Relaxed surfaces of HfMo2O8 (P63/m)

Miller indices refer to the conventional cell with roughly a = 16.8 Å, c = 5.9 Å. A slab's termination, or an adsorbate's site, needn't be the most stable one. Unless it was free, the lattice is the bulk crystal's, which may come from another functional.

A (10-10) slab (6 Hf, 12 Mo and 48 O atoms), relaxed in r2SCAN with the first 39 atoms held:
66
Lattice="5.8857 0 0 0 16.9658 0 0 0 31.386" pbc="T T F"
Mo 4.414 5.432 11.71
O 4.414 9.291 12.309
O 0.014 14.291 12.441
O 2.929 14.291 12.441
O 4.414 1.058 12.805
Mo 4.414 10.884 12.835
O 1.471 2.429 12.897
O 4.414 6.054 13.398
O 1.471 7.425 13.49
Mo 1.471 14.564 13.46
O 2.957 11.157 13.854
O 5.872 11.157 13.854
O 1.471 16.157 13.986
Mo 1.471 3.051 14.585
O 1.471 13.414 14.842
O 0.014 4.07 14.857
O 2.929 4.07 14.857
Mo 1.471 7.606 15.163
Hf 1.471 11.391 15.27
Hf 4.414 5.413 15.363
O 1.471 9.352 15.591
O 1.471 1.799 15.701
O 2.944 6.804 15.809
O 5.884 6.804 15.809
O 4.414 14.019 16.076
O 0.001 11.7 16.697
O 2.941 11.7 16.697
Mo 4.414 12.661 17.069
O 1.471 15.975 17.101
O 4.414 4.671 17.29
O 4.414 1.889 17.908
Mo 4.414 3.427 18.588
Mo 1.471 16.316 18.744
O 4.414 13.163 18.795
O 1.471 1.123 19.049
O 0.014 15.571 19.49
O 2.929 15.571 19.49
O 0.001 3.586 19.606
O 2.941 3.586 19.606
O 1.471 11.915 7.913
Mo 1.471 12.697 9.415
O 2.967 13.77 9.607
O 5.861 13.77 9.607
O 0.011 1.747 10.456
O 2.932 1.747 10.456
O 4.414 6.723 10.658
O 1.471 11.522 10.654
O 4.414 16.171 10.707
Hf 4.414 13.997 10.944
Mo 4.414 0.903 11.121
Hf 1.471 3.012 11.064
O 0.008 4.44 11.343
O 2.935 4.44 11.343
O 4.414 12.008 11.45
Hf 1.471 2.389 20.49
Hf 4.414 14.39 20.453
O 2.965 13.579 21.535
O 5.863 13.579 21.535
O 2.947 1.711 21.673
O 5.882 1.711 21.673
O 4.414 16.112 21.759
Mo 4.414 0.81 22.309
Mo 1.471 14.159 22.455
O 1.471 15.876 22.5
O 4.414 0.856 23.981
O 1.471 13.566 24.036

A (11-21) slab (18 Hf, 36 Mo and 144 O atoms), relaxed in r2SCAN with the first 106 atoms held:
198
Lattice="17.9577 0 0 -6.0852 16.8952 0 0 0 31.4242" pbc="T T F"
O 4.197 0.4 11.84
O 6.897 1.667 11.833
O 11.524 4.85 11.781
O 8.906 9.719 11.835
Mo 10.081 8.389 12.121
O 1.782 10.685 12.336
O 15.124 7.517 12.412
Mo 2.547 0.31 12.549
O 14.38 4.739 12.478
O -2.738 10.339 12.546
Mo 11.401 13.182 12.456
O 10.601 16.832 12.51
Mo 8.288 2.522 12.585
O 12.584 12.008 12.65
O 9.571 1.439 12.688
O -0.769 5.51 12.709
O 7.373 12.037 12.919
Mo 12.706 4.76 13.134
O 3.256 14.436 13.185
O 7.269 14.841 13.162
O -3.709 15.78 13.427
O 0.304 16.185 13.404
Mo -3.06 8.966 13.454
O 2.272 1.689 13.669
O 15.019 1.718 13.938
O 10.414 8.216 13.879
O 0.074 12.287 13.9
O 12.383 3.387 14.042
Mo 1.358 11.204 14.003
Mo 7.098 13.416 14.039
Mo 16.202 0.544 14.133
O 13.223 8.987 14.11
O 10.917 13.789 14.078
O 12.479 6.209 14.176
O 7.863 3.041 14.253
Mo -0.436 5.337 14.467
O 5.449 13.326 14.748
O 0.739 4.007 14.753
O -1.878 8.876 14.807
O 2.748 12.059 14.756
O -0.316 1.296 14.905
O 0.883 9.784 14.998
O 0.197 6.884 15.13
O 9.529 16.073 15.143
O 16.068 4.995 15.241
Hf 3.522 13.935 15.171
Mo 0.524 16.023 15.182
Hf 11.917 7.873 15.263
O 8.339 13.411 15.34
O 12.556 0.648 15.529
Hf 1.44 2.212 15.493
O 1.611 14.635 15.536
O 4.23 15.822 15.626
O 7.345 0.649 15.799
O 9.964 1.836 15.888
Hf 10.134 14.259 15.931
O -0.981 15.823 15.896
O 3.236 3.06 16.085
Mo 11.05 0.448 16.242
Hf -0.343 8.598 16.161
O 13.464 11.476 16.183
O 2.046 0.399 16.281
Hf 8.052 2.536 16.253
O 11.378 9.587 16.295
O 10.691 6.687 16.426
O 11.89 15.175 16.519
O 13.453 7.595 16.617
O 6.126 3.145 16.676
O 8.827 4.413 16.668
O 10.835 12.464 16.671
Mo 12.01 11.134 16.957
O -0.904 10.262 17.248
O 3.712 13.43 17.171
O 0.658 2.682 17.346
O -1.649 7.484 17.314
Mo -4.627 15.927 17.291
Mo 4.476 3.055 17.385
Mo 10.217 5.267 17.421
O -0.809 13.084 17.382
O 11.5 4.184 17.524
O 1.16 8.255 17.545
O -3.444 14.753 17.486
O 9.302 14.782 17.755
O 11.27 0.286 18.021
O 15.283 0.691 17.998
Mo 14.635 7.506 17.97
O 8.319 2.035 18.239
O 4.305 1.63 18.262
Mo -1.131 11.711 18.29
O 4.201 4.434 18.505
O 12.343 10.961 18.715
O 2.004 15.032 18.736
O -1.01 4.463 18.774
Mo 3.287 13.949 18.839
O 14.312 6.132 18.878
O -2.806 11.732 18.946
Mo 9.027 16.161 18.875
O -5.112 16.534 18.914
Mo 0.173 3.289 18.969
O 14.408 8.954 19.012
O 9.792 5.786 19.088
Mo 1.493 8.083 19.303
O 2.669 6.753 19.589
O 0.051 11.621 19.643
O 4.677 14.804 19.592
O 7.378 16.071 19.584
O 13.527 5.05 7.366
O 9.517 13.659 7.387
O 16.018 2.909 7.678
O 12.725 7.584 7.943
O 0.899 14.562 8.048
O -1.708 13.765 8.136
O 7.519 15.334 8.188
O 1.273 6.857 8.375
Mo 12.884 6.028 8.574
Mo 8.776 14.354 8.735
O 11.087 5.408 9.035
Mo -0.286 13.869 9.037
Mo 15.838 2.664 9.336
O 5.184 8.296 9.319
O 0.271 12.173 9.544
O 14.205 2.31 9.654
O 3.577 10.732 9.697
O 10.029 15.37 9.68
O 8.096 12.987 9.835
O 16.939 1.229 9.876
Mo 0.771 7.491 9.858
O 0.991 9.355 9.876
O 14.022 6.069 10.02
O -0.994 7.049 10.19
O 16.284 4.186 10.273
Mo 4.997 9.67 10.285
Hf 1.742 11.083 10.337
O 6.612 10.599 10.362
O -0.568 15.094 10.468
Hf 10.053 5.169 10.61
O 4.6 14.902 10.708
Hf 11.317 16.435 10.714
O 2.414 13.125 10.826
O 1.747 6.819 11.071
Hf 8.142 11.555 11.148
O 1.961 16.05 11.074
O 1.362 0.234 11.207
Hf 15.713 5.872 11.171
O 11.528 8.724 11.349
O 8.769 3.818 11.388
O 9.408 6.855 11.356
O 11.996 14.534 11.443
Mo 3.089 14.652 11.4
Hf 0.039 16.615 11.513
O 9.991 12.349 11.708
O 4.633 9.156 11.86
O 6.942 7.315 19.564
O 1.583 4.122 19.716
Hf 5.45 16.752 19.912
Mo 8.485 1.82 20.024
O -0.422 1.937 19.981
O 2.806 12.653 20.037
O 0.047 7.747 20.076
O 2.167 9.616 20.068
O 10.212 16.237 20.217
O 9.613 0.421 20.35
Hf 3.433 4.916 20.276
Hf 13.819 10.6 20.253
O 9.827 9.652 20.353
O 9.161 3.346 20.599
Hf 0.257 0.036 20.71
O 6.974 1.57 20.716
Hf 1.522 11.302 20.814
O 12.142 1.377 20.956
Hf 9.832 5.388 21.087
O 4.963 5.872 21.063
Mo 6.578 6.801 21.139
O 12.568 9.422 21.234
O 13.248 12.285 21.151
O -2.448 10.402 21.405
O 10.583 7.116 21.549
O -5.364 15.242 21.548
O 3.479 3.484 21.589
Mo 10.804 8.98 21.566
O 1.546 1.102 21.744
O 7.997 5.739 21.727
O -2.63 14.161 21.77
O 11.303 4.298 21.88
O 6.39 8.175 22.105
Mo -4.263 13.807 22.088
Mo 11.861 2.602 22.387
O 0.488 11.063 22.389
Mo 2.799 2.117 22.689
Mo -1.31 10.444 22.85
O 10.301 9.614 23.049
O 4.056 1.137 23.236
O 13.282 2.706 23.288
O 10.675 1.91 23.376
O -1.15 8.887 23.481
O -4.444 13.562 23.746
O 2.057 2.812 24.037
O -1.953 11.421 24.059
